Relaxed structures: P3221 SiO2(10-10) on R-3c NdAlO3(10-14)

3 cells of SiO2(10-10) on 2 of NdAlO3(10-14), with [0001] along [1-210]; the film is strained by +2.5% and −1.2% in the plane and +0.0% along its normal. The learned potential PET-MAD placed the film on the substrate, for up to three pairs of terminations. DFT then relaxed up to 6 Å on each side of the interface, with the rest of the substrate held and the rest of the film rigid, and the same atoms of each slab alone.

The interface (28 Al, 28 Nd, 174 O and 45 Si atoms), relaxed in r2SCAN+rVV10:
275
Lattice="5.3164 0 0 0 14.9803 0 0 0 53.76" pbc="T T F"
O 1.67 3.624 6.921
O 3.642 7.37 6.923
O 1.67 11.114 6.921
O 3.642 14.861 6.923
O 0.041 1.733 7.89
Nd 2.65 1.732 7.884
Nd 2.665 5.48 7.884
O 5.276 5.481 7.888
O 0.041 9.223 7.89
Nd 2.65 9.222 7.884
Nd 2.665 12.97 7.884
O 5.276 12.971 7.888
Al 0.21 3.614 8.02
Al 5.105 7.358 8.021
Al 0.21 11.104 8.02
Al 5.105 14.848 8.021
O 3.891 3.571 9.05
O 1.423 7.316 9.055
O 3.891 11.061 9.05
O 1.423 14.806 9.055
O 1.191 3.666 9.53
O 4.122 7.412 9.531
O 1.191 11.157 9.53
O 4.122 14.902 9.531
Nd 0.009 1.739 10.642
O 2.555 1.747 10.627
Al 2.665 3.62 10.63
O 2.762 5.492 10.627
Nd 5.306 5.484 10.642
Al 2.65 7.365 10.631
Nd 0.009 9.229 10.642
O 2.555 9.238 10.627
Al 2.665 11.11 10.63
O 2.762 12.982 10.627
Nd 5.306 12.974 10.642
Al 2.65 14.855 10.631
O 4.111 3.519 11.841
O 1.205 7.264 11.843
O 4.111 11.009 11.841
O 1.205 14.754 11.843
O 1.453 3.739 12.122
O 3.863 7.484 12.121
O 1.453 11.229 12.122
O 3.863 14.975 12.121
O 0.251 1.759 13.318
Nd 2.658 1.759 13.318
Al 0 3.631 13.318
Nd 2.658 5.504 13.318
O 5.066 5.504 13.318
Al 0 7.376 13.318
O 0.251 9.249 13.318
Nd 2.658 9.249 13.318
Al 0 11.122 13.318
Nd 2.658 12.994 13.318
O 5.066 12.994 13.318
Al 0 14.867 13.318
O 3.862 3.468 14.512
O 1.454 7.213 14.512
O 3.862 10.958 14.512
O 1.454 14.703 14.512
O 4.113 0.079 14.761
O 1.204 3.824 14.761
O 4.113 7.569 14.761
O 1.204 11.314 14.761
Nd 0 1.787 15.956
O 2.408 1.787 15.956
Al 2.658 3.66 15.956
Nd 0 5.532 15.956
O 2.909 5.532 15.956
Al 2.658 7.405 15.956
Nd 0 9.277 15.956
O 2.408 9.277 15.956
Al 2.658 11.15 15.956
Nd 0 13.023 15.956
O 2.909 13.023 15.956
Al 2.658 14.895 15.956
O 4.113 3.496 17.15
O 1.204 7.241 17.15
O 4.113 10.986 17.15
O 1.204 14.731 17.15
O 3.862 0.107 17.399
O 1.454 3.852 17.399
O 3.862 7.597 17.399
O 1.454 11.342 17.399
O 0.251 1.816 18.594
Nd 2.658 1.816 18.594
Al 0 3.688 18.594
Nd 2.658 5.561 18.594
O 5.066 5.561 18.594
Al 0 7.433 18.594
O 0.251 9.306 18.594
Nd 2.658 9.306 18.594
Al 0 11.178 18.594
Nd 2.658 13.051 18.594
O 5.066 13.051 18.594
Al 0 14.923 18.594
O 1.492 14.789 19.718
O 3.843 3.548 19.805
O 1.45 7.298 19.814
O 3.908 10.974 19.836
O 4.122 0.15 20.023
O 1.23 11.319 19.998
O 1.172 3.879 20.111
O 4.126 7.603 20.079
O 2.9 13.055 21.129
Al 2.662 7.438 21.245
Nd 0.012 9.326 21.23
Al 2.661 11.207 21.204
Nd 5.295 13.11 21.179
Al 2.643 14.96 21.18
O 2.457 1.872 21.287
Nd 5.283 1.869 21.274
Al 2.658 3.724 21.282
O 2.847 5.598 21.251
O 2.447 9.303 21.264
Nd 0.011 5.582 21.355
O 1.125 14.795 22.25
O 4.107 3.766 22.519
O 3.788 0.038 22.625
O 1.285 7.314 22.561
O 4.012 10.979 22.566
O 1.464 11.417 22.566
O 3.9 7.551 22.788
O 1.491 3.873 22.859
O 5.269 1.819 23.616
O 0.303 9.421 23.706
Al 0.123 11.278 23.714
O 5.024 13.037 23.654
Nd 2.638 13.25 23.747
Nd 2.76 5.592 23.848
Nd 2.625 9.328 23.761
Nd 2.687 1.766 23.896
Al 0.011 14.932 23.853
Al 0.05 7.538 24.045
Al 0.031 3.613 24.066
O 5.215 5.626 24.081
O 1.56 14.919 24.723
O 1.532 7.509 25.224
O 1.097 11.54 25.212
O 3.885 3.634 25.283
O 4.162 14.954 25.252
O 4.219 8.195 25.403
O 1.208 2.957 25.492
O 3.044 10.388 26.164
O 2.743 5.625 26.369
O 2.857 13.045 26.424
Si 2.01 11.657 26.507
Si 3.454 14.593 26.629
Si 1.913 6.996 26.716
Si 3.833 9.033 26.714
Si 3.507 4.213 26.759
O 2.489 0.862 26.933
Si 1.564 2.199 26.878
O 2.812 8.076 27.516
O 2.536 3.27 27.614
O 0.717 6.682 27.727
O 4.9 9.627 27.724
O 0.309 1.722 27.752
O 4.68 4.553 27.79
O 1.251 11.593 27.921
O 4.384 14.435 27.97
Si 0.176 5.553 28.744
Si 0.051 0.475 28.757
Si 0.351 10.557 28.788
O 1.269 14.544 29.358
O 1.29 4.652 29.459
O 1.342 9.509 29.457
O 4.689 6.356 29.885
O 4.742 11.309 29.885
O 4.788 1.278 30.025
O 2.492 2.488 30.554
O 2.462 7.446 30.603
O 2.495 12.479 30.563
Si 1.865 3.96 30.79
Si 1.884 8.922 30.827
Si 1.851 13.961 30.761
Si 3.622 1.444 31.09
Si 3.622 6.437 31.09
Si 3.622 11.431 31.09
O 3 4.966 31.319
O 3 9.959 31.319
O 3 14.953 31.319
O 0.678 3.872 31.881
O 0.678 8.866 31.881
O 0.678 13.859 31.881
O 4.22 1.986 32.485
O 4.22 6.98 32.485
O 4.22 11.973 32.485
Si 0.086 2.933 33.049
Si 0.086 7.927 33.049
Si 0.086 12.92 33.049
O 1.267 1.987 33.613
O 1.267 6.98 33.613
O 1.267 11.973 33.613
O 4.812 3.873 34.217
O 4.812 8.867 34.217
O 4.812 13.86 34.217
O 2.486 4.965 34.78
O 2.486 9.959 34.78
O 2.486 14.952 34.78
Si 1.866 1.444 35.008
Si 1.866 6.437 35.008
Si 1.866 11.431 35.008
Si 3.622 3.941 35.31
Si 3.622 8.934 35.31
Si 3.622 13.927 35.31
O 3 2.469 35.538
O 3 7.463 35.538
O 3 12.456 35.538
O 0.678 1.375 36.101
O 0.678 6.369 36.101
O 0.678 11.362 36.101
O 4.22 4.483 36.705
O 4.22 9.476 36.705
O 4.22 14.47 36.705
Si 0.086 0.437 37.269
Si 0.086 5.43 37.269
Si 0.086 10.424 37.269
O 1.267 4.483 37.833
O 1.267 9.477 37.833
O 1.267 14.47 37.833
O 4.812 1.377 38.437
O 4.812 6.37 38.437
O 4.812 11.363 38.437
O 2.486 2.469 38.999
O 2.486 7.462 38.999
O 2.486 12.455 38.999
Si 1.866 3.941 39.227
Si 1.866 8.934 39.227
Si 1.866 13.927 39.227
Si 3.622 1.444 39.529
Si 3.622 6.437 39.529
Si 3.622 11.431 39.529
O 3 4.966 39.758
O 3 9.959 39.758
O 3 14.953 39.758
O 0.678 3.872 40.321
O 0.678 8.866 40.321
O 0.678 13.859 40.321
O 4.226 1.982 40.927
O 4.226 6.976 40.927
O 4.226 11.969 40.927
Si 0.093 2.926 41.484
Si 0.093 7.92 41.484
Si 0.093 12.913 41.484
O 1.284 1.991 42.055
O 1.284 6.985 42.055
O 1.284 11.978 42.055
O 4.833 3.86 42.665
O 4.833 8.853 42.665
O 4.833 13.847 42.665
O 2.56 0.036 43.259
O 2.56 5.029 43.259
O 2.56 10.023 43.259
Si 1.887 1.487 43.461
Si 1.887 6.481 43.461
Si 1.887 11.474 43.461
Si 3.663 3.97 43.774
Si 3.663 8.964 43.774
Si 3.663 13.957 43.774
O 2.97 2.54 44.016
O 2.97 7.533 44.016
O 2.97 12.527 44.016
O 0.668 1.336 44.53
O 0.668 6.329 44.53
O 0.668 11.323 44.53
O 4.325 4.449 45.169
O 4.325 9.443 45.169
O 4.325 14.436 45.169
Si 0.372 0.17 45.613
Si 0.372 5.163 45.613
Si 0.372 10.157 45.613
O 1.276 4.747 46.745
O 1.276 9.741 46.745
O 1.276 14.734 46.745

The strained slab of P3221 SiO2(10-10) alone (90 O and 45 Si atoms), relaxed in r2SCAN+rVV10:
135
Lattice="5.3164 0 0 0 14.9803 0 0 0 34.56" pbc="T T F"
O 5.046 8.841 6.852
O 4.907 0.614 7.191
O 5.049 3.136 7.308
O 2.14 0.666 7.362
O 3.175 5.439 7.366
O 2.914 10.601 7.351
Si 0.93 1.869 7.694
O 2.288 3.07 7.773
Si 3.912 9.275 7.776
O 3.084 13.284 7.783
Si 3.548 0.039 7.863
Si 3.69 3.842 7.892
Si 2.299 6.549 8.076
Si 2.405 11.898 8.076
O 2.798 8.031 8.175
O 0.937 6.205 8.825
O 1.155 11.673 9.048
O 0.772 1.695 9.292
O 4.364 9.912 9.252
O 4.205 4.441 9.377
O 3.976 0.001 9.468
Si 0.087 5.34 9.986
Si 0.257 10.63 10.02
Si 0.049 0.561 10.134
O 1.258 4.466 10.632
O 1.294 9.542 10.606
O 1.116 14.393 10.594
O 4.755 6.346 11.104
O 4.862 11.448 11.225
O 4.948 1.387 11.438
O 2.507 12.486 11.748
O 2.524 2.493 11.75
O 2.503 7.498 11.762
Si 1.877 3.941 12.015
Si 1.868 8.965 12.001
Si 1.847 13.962 11.979
Si 3.627 1.464 12.307
Si 3.627 6.458 12.307
Si 3.627 11.451 12.307
O 3.005 4.987 12.536
O 3.005 9.98 12.536
O 3.005 14.973 12.536
O 0.683 3.893 13.098
O 0.683 8.886 13.098
O 0.683 13.88 13.098
O 4.226 2.007 13.702
O 4.226 7 13.702
O 4.226 11.994 13.702
Si 0.091 2.954 14.266
Si 0.091 7.947 14.266
Si 0.091 12.941 14.266
O 1.273 2.007 14.83
O 1.273 7.001 14.83
O 1.273 11.994 14.83
O 4.818 3.894 15.435
O 4.818 8.887 15.435
O 4.818 13.881 15.435
O 2.492 4.986 15.997
O 2.492 9.979 15.997
O 2.492 14.973 15.997
Si 1.872 1.464 16.225
Si 1.872 6.458 16.225
Si 1.872 11.451 16.225
Si 3.627 3.961 16.527
Si 3.627 8.955 16.527
Si 3.627 13.948 16.527
O 3.005 2.49 16.756
O 3.005 7.483 16.756
O 3.005 12.477 16.756
O 0.683 1.396 17.318
O 0.683 6.39 17.318
O 0.683 11.383 17.318
O 4.226 4.504 17.922
O 4.226 9.497 17.922
O 4.226 14.491 17.922
Si 0.091 0.457 18.486
Si 0.091 5.451 18.486
Si 0.091 10.444 18.486
O 1.273 4.504 19.05
O 1.273 9.498 19.05
O 1.273 14.491 19.05
O 4.818 1.397 19.654
O 4.818 6.391 19.654
O 4.818 11.384 19.654
O 2.492 2.489 20.217
O 2.492 7.483 20.217
O 2.492 12.476 20.217
Si 1.872 3.961 20.445
Si 1.872 8.955 20.445
Si 1.872 13.948 20.445
Si 3.627 1.464 20.747
Si 3.627 6.458 20.747
Si 3.627 11.451 20.747
O 3.005 4.987 20.976
O 3.005 9.98 20.976
O 3.005 14.973 20.976
O 0.683 3.893 21.538
O 0.683 8.886 21.538
O 0.683 13.88 21.538
O 4.232 2.003 22.144
O 4.232 6.996 22.144
O 4.232 11.99 22.144
Si 0.099 2.947 22.701
Si 0.099 7.94 22.701
Si 0.099 12.934 22.701
O 1.29 2.012 23.273
O 1.29 7.005 23.273
O 1.29 11.999 23.273
O 4.839 3.881 23.882
O 4.839 8.874 23.882
O 4.839 13.867 23.882
O 2.566 0.057 24.476
O 2.566 5.05 24.476
O 2.566 10.044 24.476
Si 1.893 1.508 24.678
Si 1.893 6.502 24.678
Si 1.893 11.495 24.678
Si 3.668 3.991 24.991
Si 3.668 8.985 24.991
Si 3.668 13.978 24.991
O 2.975 2.561 25.233
O 2.975 7.554 25.233
O 2.975 12.548 25.233
O 0.674 1.357 25.747
O 0.674 6.35 25.747
O 0.674 11.344 25.747
O 4.331 4.47 26.386
O 4.331 9.463 26.386
O 4.331 14.457 26.386
Si 0.378 0.19 26.831
Si 0.378 5.184 26.831
Si 0.378 10.177 26.831
O 1.282 4.768 27.962
O 1.282 9.762 27.962
O 1.282 14.755 27.962

The interface (28 Al, 28 Nd, 174 O and 45 Si atoms), relaxed in r2SCAN+rVV10:
275
Lattice="5.3164 0 0 0 14.9803 0 0 0 53.76" pbc="T T F"
O 1.67 3.624 7.173
O 3.642 7.37 7.175
O 1.67 11.114 7.173
O 3.642 14.861 7.175
O 0.041 1.733 8.142
Nd 2.65 1.732 8.136
Nd 2.665 5.48 8.136
O 5.276 5.481 8.14
O 0.041 9.223 8.142
Nd 2.65 9.222 8.136
Nd 2.665 12.97 8.136
O 5.276 12.971 8.14
Al 0.21 3.614 8.272
Al 5.105 7.358 8.273
Al 0.21 11.104 8.272
Al 5.105 14.848 8.273
O 3.891 3.571 9.302
O 1.423 7.316 9.307
O 3.891 11.061 9.302
O 1.423 14.806 9.307
O 1.191 3.666 9.782
O 4.122 7.412 9.783
O 1.191 11.157 9.782
O 4.122 14.902 9.783
Nd 0.009 1.739 10.895
O 2.555 1.747 10.879
Al 2.665 3.62 10.882
O 2.762 5.492 10.879
Nd 5.306 5.484 10.895
Al 2.65 7.365 10.883
Nd 0.009 9.229 10.895
O 2.555 9.238 10.879
Al 2.665 11.11 10.882
O 2.762 12.982 10.879
Nd 5.306 12.974 10.895
Al 2.65 14.855 10.883
O 4.111 3.519 12.093
O 1.205 7.264 12.095
O 4.111 11.009 12.093
O 1.205 14.754 12.095
O 1.453 3.739 12.374
O 3.863 7.484 12.373
O 1.453 11.229 12.374
O 3.863 14.975 12.373
O 0.251 1.759 13.57
Nd 2.658 1.759 13.57
Al 0 3.631 13.57
Nd 2.658 5.504 13.57
O 5.066 5.504 13.57
Al 0 7.376 13.57
O 0.251 9.249 13.57
Nd 2.658 9.249 13.57
Al 0 11.122 13.57
Nd 2.658 12.994 13.57
O 5.066 12.994 13.57
Al 0 14.867 13.57
O 3.862 3.468 14.764
O 1.454 7.213 14.764
O 3.862 10.958 14.764
O 1.454 14.703 14.764
O 4.113 0.079 15.013
O 1.204 3.824 15.013
O 4.113 7.569 15.013
O 1.204 11.314 15.013
Nd 0 1.787 16.208
O 2.408 1.787 16.208
Al 2.658 3.66 16.208
Nd 0 5.532 16.208
O 2.909 5.532 16.208
Al 2.658 7.405 16.208
Nd 0 9.277 16.208
O 2.408 9.277 16.208
Al 2.658 11.15 16.208
Nd 0 13.023 16.208
O 2.909 13.023 16.208
Al 2.658 14.895 16.208
O 4.113 3.496 17.402
O 1.204 7.241 17.402
O 4.113 10.986 17.402
O 1.204 14.731 17.402
O 3.862 0.107 17.651
O 1.454 3.852 17.651
O 3.862 7.597 17.651
O 1.454 11.342 17.651
O 0.251 1.816 18.846
Nd 2.658 1.816 18.846
Al 0 3.688 18.846
Nd 2.658 5.561 18.846
O 5.066 5.561 18.846
Al 0 7.433 18.846
O 0.251 9.306 18.846
Nd 2.658 9.306 18.846
Al 0 11.178 18.846
Nd 2.658 13.051 18.846
O 5.066 13.051 18.846
Al 0 14.923 18.846
O 3.851 3.572 20.049
O 1.47 7.254 20.009
O 3.855 11.082 20.035
O 1.474 14.729 20.041
O 1.19 3.89 20.304
O 4.122 7.563 20.287
O 1.21 11.389 20.305
O 4.129 0.074 20.353
O 2.449 9.326 21.33
O 2.419 1.845 21.43
Nd 5.283 5.633 21.439
Nd 0.025 9.33 21.383
Nd 5.311 1.854 21.502
Al 2.637 3.715 21.505
Al 2.655 7.498 21.508
Al 2.659 11.158 21.546
Nd 0.013 13.062 21.483
Al 2.632 14.959 21.534
O 2.848 5.617 21.586
O 2.853 13.047 21.68
O 1.079 7.481 22.564
O 1.131 14.923 22.645
O 4.034 3.488 22.72
O 4.189 10.894 22.656
O 1.454 3.848 22.96
O 3.864 7.761 22.972
O 1.435 11.124 23.026
O 3.733 0.181 23.07
O 4.964 5.593 23.919
O 0.041 13.097 23.946
Al 5.28 3.74 24.03
Al 5.282 0.021 24.071
O 0.198 1.88 24.074
Al 0.012 7.325 24.104
Nd 2.598 5.628 24.218
Al 5.162 11.343 24.158
Nd 2.582 1.924 24.265
Nd 2.638 9.39 24.27
Nd 2.629 13.159 24.271
O 1.566 7.412 24.993
O 3.602 11.352 25.091
O 0.663 10.235 25.357
O 1.328 0.003 25.498
O 3.98 3.591 25.492
O 1.1 4.185 25.516
O 4.43 8.19 25.469
O 4.193 14.64 25.606
Si 5.285 9.202 26.421
Si 5.189 3.951 26.558
Si 0.179 14.475 26.577
O 0.811 13.058 27.134
O 1.101 8.53 27.349
O 0.441 2.752 27.472
O 4.662 5.14 27.538
O 4.295 9.938 27.454
O 5.027 0.219 27.955
O 2.563 1.361 28.114
O 2.481 6.453 28.164
O 2.26 11.244 28.319
Si 1.659 12.721 28.498
Si 1.632 2.618 28.556
Si 3.462 5.27 28.642
Si 1.713 7.799 28.628
Si 3.596 0.263 28.725
O 2.606 3.9 28.67
O 2.855 13.808 28.687
Si 3.413 10.198 28.76
O 2.776 8.813 29.299
O 0.561 7.456 29.702
O 0.73 12.708 29.824
O 0.838 2.448 29.936
O 4.263 10.79 29.981
O 4.084 5.589 30.105
O 4.013 0.722 30.215
Si 5.239 6.492 30.82
Si 0.043 11.617 30.811
Si 5.279 1.489 30.879
O 1.026 0.416 31.421
O 1.066 5.511 31.414
O 1.119 10.564 31.412
O 4.638 2.412 32.019
O 4.638 7.406 32.019
O 4.638 12.399 32.019
O 2.313 3.504 32.581
O 2.313 8.498 32.581
O 2.313 13.491 32.581
Si 1.692 4.976 32.809
Si 1.692 9.97 32.809
Si 1.692 14.963 32.809
Si 3.448 2.48 33.111
Si 3.448 7.473 33.111
Si 3.448 12.467 33.111
O 2.826 1.008 33.34
O 2.826 6.002 33.34
O 2.826 10.995 33.34
O 0.504 4.908 33.902
O 0.504 9.902 33.902
O 0.504 14.895 33.902
O 4.046 3.022 34.506
O 4.046 8.016 34.506
O 4.046 13.009 34.506
Si 5.228 3.969 35.07
Si 5.228 8.963 35.07
Si 5.228 13.956 35.07
O 1.093 3.022 35.634
O 1.093 8.016 35.634
O 1.093 13.009 35.634
O 4.638 4.909 36.238
O 4.638 9.903 36.238
O 4.638 14.896 36.238
O 2.313 1.008 36.801
O 2.313 6.001 36.801
O 2.313 10.995 36.801
Si 1.692 2.48 37.029
Si 1.692 7.473 37.029
Si 1.692 12.466 37.029
Si 3.448 4.976 37.331
Si 3.448 9.97 37.331
Si 3.448 14.963 37.331
O 2.826 3.505 37.559
O 2.826 8.498 37.559
O 2.826 13.492 37.559
O 0.504 2.411 38.122
O 0.504 7.405 38.122
O 0.504 12.398 38.122
O 4.046 0.525 38.726
O 4.046 5.519 38.726
O 4.046 10.512 38.726
Si 5.228 1.472 39.29
Si 5.228 6.466 39.29
Si 5.228 11.459 39.29
O 1.093 0.526 39.854
O 1.093 5.519 39.854
O 1.093 10.513 39.854
O 4.638 2.412 40.458
O 4.638 7.406 40.458
O 4.638 12.399 40.458
O 2.313 3.504 41.02
O 2.313 8.498 41.02
O 2.313 13.491 41.02
Si 1.692 4.976 41.248
Si 1.692 9.97 41.248
Si 1.692 14.963 41.248
Si 3.455 2.477 41.552
Si 3.455 7.47 41.552
Si 3.455 12.464 41.552
O 2.815 1.012 41.799
O 2.815 6.006 41.799
O 2.815 10.999 41.799
O 0.468 4.938 42.314
O 0.468 9.931 42.314
O 0.468 14.925 42.314
O 4.119 2.972 42.936
O 4.119 7.966 42.936
O 4.119 12.959 42.936
Si 5.229 3.994 43.501
Si 5.229 8.988 43.501
Si 5.229 13.981 43.501
O 1.191 3.314 44.183
O 1.191 8.307 44.183
O 1.191 13.3 44.183
O 4.453 4.939 44.592
O 4.453 9.932 44.592
O 4.453 14.926 44.592
Si 3.229 0.214 45.535
O 2.657 1.652 45.471
Si 3.229 5.208 45.535
O 2.657 6.646 45.471
Si 3.229 10.201 45.535
O 2.657 11.639 45.471
Si 1.466 2.793 45.749
Si 1.466 7.786 45.749
Si 1.466 12.78 45.749
O 2.456 4.074 46.29
O 2.456 9.068 46.29
O 2.456 14.061 46.29
O 0.224 2.356 46.531
O 0.224 7.349 46.531
O 0.224 12.343 46.531

The strained slab of P3221 SiO2(10-10) alone (90 O and 45 Si atoms), relaxed in r2SCAN+rVV10:
135
Lattice="5.3164 0 0 0 14.9803 0 0 0 34.56" pbc="T T F"
O 4.755 14.136 6.601
O 0.611 5.125 6.771
O 4.175 8.687 6.861
Si 5.237 13.996 8.018
Si 0.349 4.432 8.078
Si 5.043 8.826 8.082
O 1.063 3.094 8.638
O 0.98 7.956 8.586
O 1.028 12.979 8.594
O 4.63 4.91 9.219
O 4.728 9.876 9.292
O 4.678 14.827 9.29
O 2.344 1.053 9.725
O 2.282 5.989 9.755
O 2.366 11.042 9.752
Si 1.681 2.501 10.005
Si 1.658 7.474 9.966
Si 1.654 12.468 9.995
Si 3.429 0.002 10.307
Si 3.441 4.986 10.299
Si 3.458 9.984 10.295
O 2.807 8.509 10.437
O 2.744 13.539 10.522
O 2.811 3.524 10.553
O 0.504 2.376 11.104
O 0.519 7.401 11.113
O 0.472 12.343 11.088
O 4.004 0.535 11.717
O 4.03 5.543 11.693
O 4.006 10.485 11.733
Si 5.216 1.451 12.275
Si 5.23 6.459 12.272
Si 5.207 11.425 12.278
O 1.075 0.495 12.838
O 1.082 5.496 12.837
O 1.08 10.486 12.838
O 4.635 2.397 13.443
O 4.635 7.391 13.443
O 4.635 12.384 13.443
O 2.31 3.489 14.005
O 2.31 8.483 14.005
O 2.31 13.476 14.005
Si 1.689 4.961 14.233
Si 1.689 9.955 14.233
Si 1.689 14.948 14.233
Si 3.445 2.465 14.535
Si 3.445 7.458 14.535
Si 3.445 12.451 14.535
O 2.823 0.993 14.764
O 2.823 5.987 14.764
O 2.823 10.98 14.764
O 0.501 4.893 15.327
O 0.501 9.886 15.327
O 0.501 14.88 15.327
O 4.044 3.007 15.93
O 4.044 8.001 15.93
O 4.044 12.994 15.93
Si 5.226 3.954 16.494
Si 5.226 8.947 16.494
Si 5.226 13.941 16.494
O 1.091 3.007 17.058
O 1.091 8.001 17.058
O 1.091 12.994 17.058
O 4.635 4.894 17.663
O 4.635 9.887 17.663
O 4.635 14.881 17.663
O 2.31 0.992 18.225
O 2.31 5.986 18.225
O 2.31 10.979 18.225
Si 1.689 2.465 18.453
Si 1.689 7.458 18.453
Si 1.689 12.451 18.453
Si 3.445 4.961 18.755
Si 3.445 9.955 18.755
Si 3.445 14.948 18.755
O 2.823 3.49 18.984
O 2.823 8.483 18.984
O 2.823 13.477 18.984
O 0.501 2.396 19.547
O 0.501 7.39 19.547
O 0.501 12.383 19.547
O 4.044 0.51 20.15
O 4.044 5.504 20.15
O 4.044 10.497 20.15
Si 5.226 1.457 20.714
Si 5.226 6.451 20.714
Si 5.226 11.444 20.714
O 1.091 0.511 21.278
O 1.091 5.504 21.278
O 1.091 10.498 21.278
O 4.635 2.397 21.883
O 4.635 7.391 21.883
O 4.635 12.384 21.883
O 2.31 3.489 22.445
O 2.31 8.483 22.445
O 2.31 13.476 22.445
Si 1.689 4.961 22.673
Si 1.689 9.955 22.673
Si 1.689 14.948 22.673
Si 3.453 2.462 22.977
Si 3.453 7.455 22.977
Si 3.453 12.449 22.977
O 2.812 0.997 23.223
O 2.812 5.991 23.223
O 2.812 10.984 23.223
O 0.465 4.923 23.738
O 0.465 9.916 23.738
O 0.465 14.909 23.738
O 4.116 2.957 24.36
O 4.116 7.95 24.36
O 4.116 12.944 24.36
Si 5.226 3.979 24.926
Si 5.226 8.973 24.926
Si 5.226 13.966 24.926
O 1.188 3.298 25.608
O 1.188 8.292 25.608
O 1.188 13.285 25.608
O 4.45 4.924 26.016
O 4.45 9.917 26.016
O 4.45 14.911 26.016
O 2.654 1.637 26.895
O 2.654 6.631 26.895
O 2.654 11.624 26.895
Si 3.226 0.199 26.959
Si 3.226 5.193 26.959
Si 3.226 10.186 26.959
Si 1.463 2.777 27.173
Si 1.463 7.771 27.173
Si 1.463 12.764 27.173
O 2.453 4.059 27.715
O 2.453 9.053 27.715
O 2.453 14.046 27.715
O 0.222 2.341 27.956
O 0.222 7.334 27.956
O 0.222 12.328 27.956
